Relaxed structures: P213 CoSi(110) on C2/m CuAl(11-2)

2 cells of CoSi(110) on 1 of CuAl(11-2), with [1-10] along [1-10]; the film is strained by +1.8% and −2.5% in the plane and +0.4% along its normal. The learned potential PET-MAD placed the film on the substrate, for up to three pairs of terminations. DFT then relaxed up to 6 Å on each side of the interface, with the rest of the substrate held and the rest of the film rigid, and the same atoms of each slab alone.

The interface (25 Al, 32 Co, 25 Cu and 32 Si atoms), relaxed in r2SCAN+rVV10:
114
Lattice="6.3022 0 0 0.0101 8.5358 0 0 0 38.4" pbc="T T F"
Cu 6.159 2.553 7.046
Cu 1.83 1.187 7.431
Al 1.92 3.657 7.585
Al 1.249 7.318 7.733
Al 3.72 8.312 7.79
Cu 3.179 5.827 7.875
Cu 3.994 2.217 8.14
Al 5.208 4.437 8.148
Al 6.101 0.803 8.697
Cu 5.325 6.84 8.726
Cu 1.034 5.375 9.21
Cu 3.105 4.062 9.792
Al 2.356 1.536 9.88
Al 3.083 6.561 10.208
Cu 4.448 0.136 10.356
Al 4.907 2.659 10.45
Cu 5.301 5.136 10.668
Al 0.378 7.273 10.758
Cu 0.333 1.229 11.231
Al 1.137 3.747 11.16
Cu 2.388 8.36 11.774
Al 3.638 4.455 12.325
Cu 4.421 6.973 12.298
Al 4.406 0.922 12.714
Cu 5.765 3.048 12.838
Al 6.196 5.558 13.001
Cu 0.324 8.068 13.164
Al 1.673 1.658 13.287
Cu 1.675 4.138 13.734
Al 2.465 6.646 13.7
Cu 3.695 2.757 14.286
Cu 5.721 1.344 14.768
Al 4.958 7.334 14.856
Al 5.692 3.85 15.276
Cu 0.767 5.912 15.339
Al 1.212 8.45 15.497
Cu 1.651 2.455 15.73
Al 2.995 4.537 15.938
Al 3.719 0.973 16.163
Cu 2.995 7.042 16.245
Cu 5.033 5.697 16.847
Al 6.162 1.756 17.18
Cu 0.719 4.23 17.441
Al 0.801 6.775 17.653
Cu 1.982 0.283 17.842
Cu 2.972 5.507 18.23
Al 2.362 2.688 18.314
Cu 4.267 1.218 18.597
Al 4.871 3.661 18.718
Al 4.707 7.263 18.874
Si 0.222 1.03 19.523
Si 0.317 5.311 19.62
Si 2.749 0.179 20.124
Co 0.826 3.213 20.119
Co 0.853 7.458 20.053
Si 2.764 4.448 20.272
Co 3.338 2.317 20.749
Co 3.316 6.532 20.754
Co 4.902 0.175 20.928
Co 4.957 4.464 21.003
Co 1.095 1.049 21.65
Si 5.488 2.345 21.584
Si 5.494 6.631 21.576
Co 1.121 5.334 21.716
Si 1.776 7.428 22.227
Si 1.76 3.129 22.251
Si 3.343 1.024 22.602
Si 3.368 5.3 22.646
Si 5.9 0.211 23.18
Co 4.016 3.198 23.185
Si 5.913 4.477 23.216
Co 4.018 7.478 23.175
Co 0.191 2.298 23.843
Co 0.201 6.579 23.845
Co 1.767 0.181 24.095
Co 1.774 4.442 24.111
Co 4.262 1.068 24.741
Si 2.36 2.341 24.745
Si 2.365 6.619 24.74
Co 4.271 5.336 24.756
Si 4.933 3.159 25.333
Si 4.939 7.426 25.333
Si 0.185 1.023 25.73
Si 0.19 5.291 25.73
Si 2.756 0.214 26.301
Co 0.867 3.203 26.286
Si 2.761 4.482 26.301
Co 0.872 7.47 26.286
Co 3.352 2.308 26.932
Co 3.357 6.576 26.932
Co 4.921 0.169 27.178
Co 4.926 4.436 27.178
Co 1.092 1.069 27.832
Co 1.097 5.337 27.832
Si 5.532 2.348 27.863
Si 5.537 6.616 27.863
Si 1.754 3.151 28.425
Si 1.759 7.418 28.425
Si 3.347 1.026 28.794
Si 3.352 5.293 28.794
Co 4.033 3.208 29.302
Co 4.038 7.476 29.302
Si 5.951 0.222 29.558
Si 5.956 4.49 29.558
Co 0.181 2.322 30.065
Co 0.186 6.59 30.065
Co 1.84 0.156 30.222
Co 1.845 4.424 30.222
Co 4.24 1.088 30.869
Si 2.343 2.323 30.894
Co 4.245 5.356 30.869
Si 2.348 6.591 30.894
Si 4.808 3.199 31.448
Si 4.813 7.467 31.448

The strained slab of P213 CoSi(110) alone (32 Co and 32 Si atoms), relaxed in r2SCAN+rVV10:
64
Lattice="6.3022 0 0 0.0101 8.5358 0 0 0 25.6" pbc="T T F"
Si 0.322 1.064 6.835
Si 0.327 5.332 6.835
Si 2.803 0.182 7.374
Co 0.899 3.217 7.435
Si 2.808 4.45 7.374
Co 0.904 7.485 7.435
Co 3.291 2.277 8.072
Co 3.296 6.545 8.072
Co 4.961 0.18 8.216
Co 4.966 4.448 8.216
Si 5.478 2.356 8.764
Si 5.483 6.624 8.765
Co 1.1 1.074 8.993
Co 1.105 5.342 8.993
Si 1.794 3.159 9.511
Si 1.799 7.427 9.511
Si 3.379 1.012 9.879
Si 3.384 5.28 9.879
Si 5.906 0.206 10.448
Si 5.911 4.474 10.448
Co 4.039 3.201 10.47
Co 4.044 7.469 10.47
Co 0.213 2.295 11.126
Co 0.218 6.563 11.126
Co 1.778 0.179 11.378
Co 1.783 4.447 11.378
Co 4.266 1.068 12.015
Si 2.372 2.348 12.011
Co 4.271 5.336 12.015
Si 2.377 6.616 12.011
Si 4.945 3.155 12.605
Si 4.95 7.423 12.605
Si 0.197 1.02 13.002
Si 0.202 5.288 13.002
Si 2.768 0.211 13.573
Co 0.879 3.2 13.558
Si 2.773 4.479 13.573
Co 0.884 7.467 13.558
Co 3.363 2.305 14.204
Co 3.368 6.573 14.204
Co 4.932 0.165 14.45
Co 4.938 4.433 14.45
Co 1.103 1.066 15.104
Si 5.543 2.345 15.136
Co 1.109 5.333 15.104
Si 5.548 6.613 15.136
Si 1.766 3.147 15.697
Si 1.771 7.415 15.697
Si 3.359 1.022 16.066
Si 3.364 5.29 16.066
Co 4.045 3.205 16.575
Co 4.05 7.473 16.575
Si 5.963 0.219 16.83
Si 5.968 4.487 16.83
Co 0.193 2.319 17.337
Co 0.198 6.587 17.337
Co 1.852 0.153 17.494
Co 1.857 4.421 17.494
Co 4.252 1.085 18.141
Co 4.257 5.353 18.141
Si 2.355 2.32 18.166
Si 2.36 6.588 18.166
Si 4.82 3.196 18.72
Si 4.825 7.464 18.72

The interface (25 Al, 32 Co, 25 Cu and 32 Si atoms), relaxed in r2SCAN+rVV10:
114
Lattice="6.3022 0 0 0.0101 8.5358 0 0 0 38.4" pbc="T T F"
Cu 1.863 1.138 7.148
Al 1.709 3.488 7.527
Al 1.257 7.365 7.483
Al 3.765 8.29 7.479
Cu 3.208 5.741 7.584
Cu 3.946 2.247 7.859
Al 5.293 4.324 7.935
Al 6.083 1.038 8.28
Cu 5.335 6.806 8.423
Cu 1.04 5.389 8.895
Cu 3.118 4.082 9.53
Al 2.361 1.5 9.619
Al 3.103 6.582 9.888
Cu 4.489 0.141 10.025
Al 4.886 2.647 10.187
Cu 5.31 5.143 10.397
Al 0.384 7.286 10.446
Al 1.127 3.74 10.85
Cu 0.33 1.224 10.934
Cu 2.393 8.35 11.48
Al 3.638 4.455 12.03
Cu 4.432 6.975 12.002
Al 4.406 0.922 12.419
Cu 5.765 3.048 12.543
Al 6.196 5.558 12.706
Cu 0.324 8.068 12.869
Al 1.673 1.658 12.992
Cu 1.668 4.144 13.409
Al 2.45 6.661 13.382
Cu 3.716 2.727 13.979
Cu 5.722 1.339 14.493
Al 4.965 7.339 14.586
Al 5.739 3.845 14.989
Cu 0.769 5.926 15.056
Al 1.219 8.486 15.211
Al 3.093 4.601 15.368
Cu 1.701 2.48 15.48
Al 3.767 0.983 15.949
Cu 2.971 7.03 15.932
Cu 5.007 5.741 16.669
Al 6.202 1.77 16.925
Cu 0.646 4.227 17.168
Al 0.865 6.801 17.332
Cu 1.964 0.423 17.587
Cu 2.853 5.002 17.667
Al 2.479 2.718 18.161
Cu 4.43 1.301 18.419
Al 3.379 7.138 18.419
Al 5.054 3.75 18.676
Cu 5.564 7.668 18.895
Si 0.51 1.329 19.414
Si 0.481 5.649 19.484
Co 1.143 3.569 19.957
Si 3.109 4.92 20.008
Co 1.37 7.769 19.965
Si 3.103 0.554 20.134
Co 3.64 2.686 20.589
Co 3.73 6.936 20.773
Co 5.258 0.562 20.917
Co 5.262 4.801 20.904
Co 1.443 1.43 21.546
Si 5.821 2.712 21.479
Si 5.877 6.999 21.495
Co 1.46 5.685 21.564
Si 2.114 3.519 22.103
Si 2.126 7.777 22.155
Si 3.699 1.408 22.517
Si 3.719 5.637 22.553
Si 6.256 0.584 23.091
Co 4.368 3.551 23.09
Si 6.264 4.836 23.104
Co 4.375 7.851 23.117
Co 0.551 2.667 23.744
Co 0.557 6.933 23.742
Co 2.117 0.548 23.999
Co 2.127 4.805 23.997
Si 2.712 2.71 24.642
Si 2.721 6.979 24.647
Co 4.614 1.437 24.656
Co 4.627 5.696 24.663
Si 5.291 3.523 25.238
Si 5.295 7.79 25.238
Si 0.542 1.387 25.635
Si 0.547 5.655 25.635
Si 3.113 0.578 26.206
Co 1.224 3.567 26.191
Si 3.118 4.846 26.206
Co 1.229 7.834 26.191
Co 3.709 2.672 26.837
Co 3.714 6.94 26.837
Co 5.278 0.533 27.083
Co 5.283 4.801 27.083
Co 1.449 1.433 27.737
Co 1.454 5.701 27.737
Si 5.889 2.712 27.768
Si 5.894 6.98 27.768
Si 2.111 3.515 28.33
Si 2.116 7.782 28.33
Si 3.704 1.39 28.698
Si 3.709 5.657 28.698
Co 4.39 3.572 29.207
Co 4.395 7.84 29.207
Si 0.006 0.586 29.463
Si 0.011 4.854 29.463
Co 0.538 2.686 29.969
Co 0.543 6.954 29.969
Co 2.197 0.52 30.127
Co 2.202 4.788 30.127
Co 4.597 1.452 30.774
Si 2.7 2.687 30.799
Co 4.602 5.72 30.774
Si 2.705 6.955 30.799
Si 5.165 3.563 31.353
Si 5.17 7.831 31.353

The interface (25 Al, 32 Co, 25 Cu and 32 Si atoms), relaxed in r2SCAN+rVV10:
114
Lattice="6.3022 0 0 0.0101 8.5358 0 0 0 38.4" pbc="T T F"
Al 3.729 8.333 7.055
Cu 3.199 5.82 7.169
Al 1.278 7.46 7.256
Al 1.531 3.224 7.463
Cu 3.858 2.219 7.562
Al 5.266 4.297 7.553
Al 6.042 1.057 7.863
Cu 5.325 6.798 8.028
Cu 1.033 5.372 8.52
Al 2.221 1.096 8.994
Cu 3.146 4.152 9.103
Al 3.09 6.616 9.495
Cu 4.483 0.145 9.637
Al 4.819 2.637 9.84
Cu 5.314 5.143 10.025
Al 0.372 7.294 10.061
Al 1.15 3.696 10.448
Cu 0.32 1.233 10.546
Cu 2.389 8.354 11.127
Cu 4.427 6.976 11.616
Al 3.626 4.461 11.658
Al 4.406 0.922 12.032
Cu 5.765 3.048 12.156
Al 6.196 5.558 12.319
Cu 0.324 8.068 12.482
Al 1.673 1.658 12.605
Cu 1.668 4.144 13.022
Al 2.45 6.661 12.994
Cu 3.685 2.755 13.58
Cu 5.712 1.339 14.114
Al 4.937 7.388 14.205
Al 5.696 3.828 14.569
Cu 0.742 5.963 14.665
Al 1.235 8.475 14.798
Cu 1.624 2.409 14.997
Al 2.932 4.512 15.228
Al 3.764 1.149 15.56
Cu 2.964 7.055 15.576
Cu 4.962 5.653 16.131
Al 6.206 1.714 16.586
Cu 0.753 4.138 16.617
Al 0.667 6.855 17.005
Cu 2.096 0.437 17.116
Cu 2.713 5.53 17.519
Al 4.529 3.748 17.661
Al 4.28 7.395 17.822
Cu 4.281 1.363 18.089
Cu 0.182 0.201 18.565
Cu 0.335 5.046 18.756
Al 1.039 2.538 18.868
Si 2.55 0.308 19.468
Si 2.623 4.616 19.56
Co 3.242 2.522 20.04
Co 3.243 6.76 20.091
Si 5.157 3.785 20.165
Si 5.127 7.957 20.199
Co 5.69 1.574 20.699
Co 5.686 5.847 20.88
Co 1.018 3.75 20.975
Co 1 8.017 20.951
Si 1.556 1.647 21.549
Co 3.45 0.361 21.621
Si 1.561 5.936 21.557
Co 3.472 4.621 21.671
Si 4.139 2.435 22.201
Si 4.112 6.715 22.237
Si 5.714 0.322 22.595
Si 5.727 4.576 22.649
Co 0.083 2.484 23.162
Si 1.973 3.77 23.188
Co 0.087 6.785 23.2
Si 1.973 8.049 23.168
Co 2.561 1.597 23.826
Co 2.563 5.864 23.836
Co 4.134 3.731 24.086
Co 4.137 8.014 24.086
Co 0.321 0.368 24.737
Si 4.722 1.638 24.724
Co 0.331 4.626 24.747
Si 4.727 5.91 24.731
Si 0.996 2.452 25.321
Si 1.002 6.72 25.321
Si 2.55 0.317 25.718
Si 2.555 4.585 25.718
Co 3.232 2.496 26.274
Si 5.127 3.775 26.289
Co 3.237 6.764 26.274
Si 5.132 8.043 26.289
Co 5.717 1.602 26.92
Co 5.722 5.87 26.92
Co 0.989 3.73 27.166
Co 0.994 7.998 27.166
Co 3.457 0.362 27.82
Co 3.462 4.63 27.82
Si 1.595 1.642 27.851
Si 1.6 5.91 27.851
Si 4.12 2.444 28.413
Si 4.125 6.712 28.413
Si 5.712 0.319 28.782
Si 5.717 4.587 28.782
Co 0.096 2.502 29.29
Co 0.101 6.77 29.29
Si 2.019 3.784 29.546
Si 2.024 8.052 29.546
Co 2.546 1.616 30.053
Co 2.551 5.884 30.053
Co 4.21 3.718 30.21
Co 4.215 7.986 30.21
Co 0.303 0.382 30.857
Si 4.709 1.617 30.882
Co 0.308 4.65 30.857
Si 4.714 5.885 30.882
Si 0.871 2.493 31.436
Si 0.876 6.761 31.436
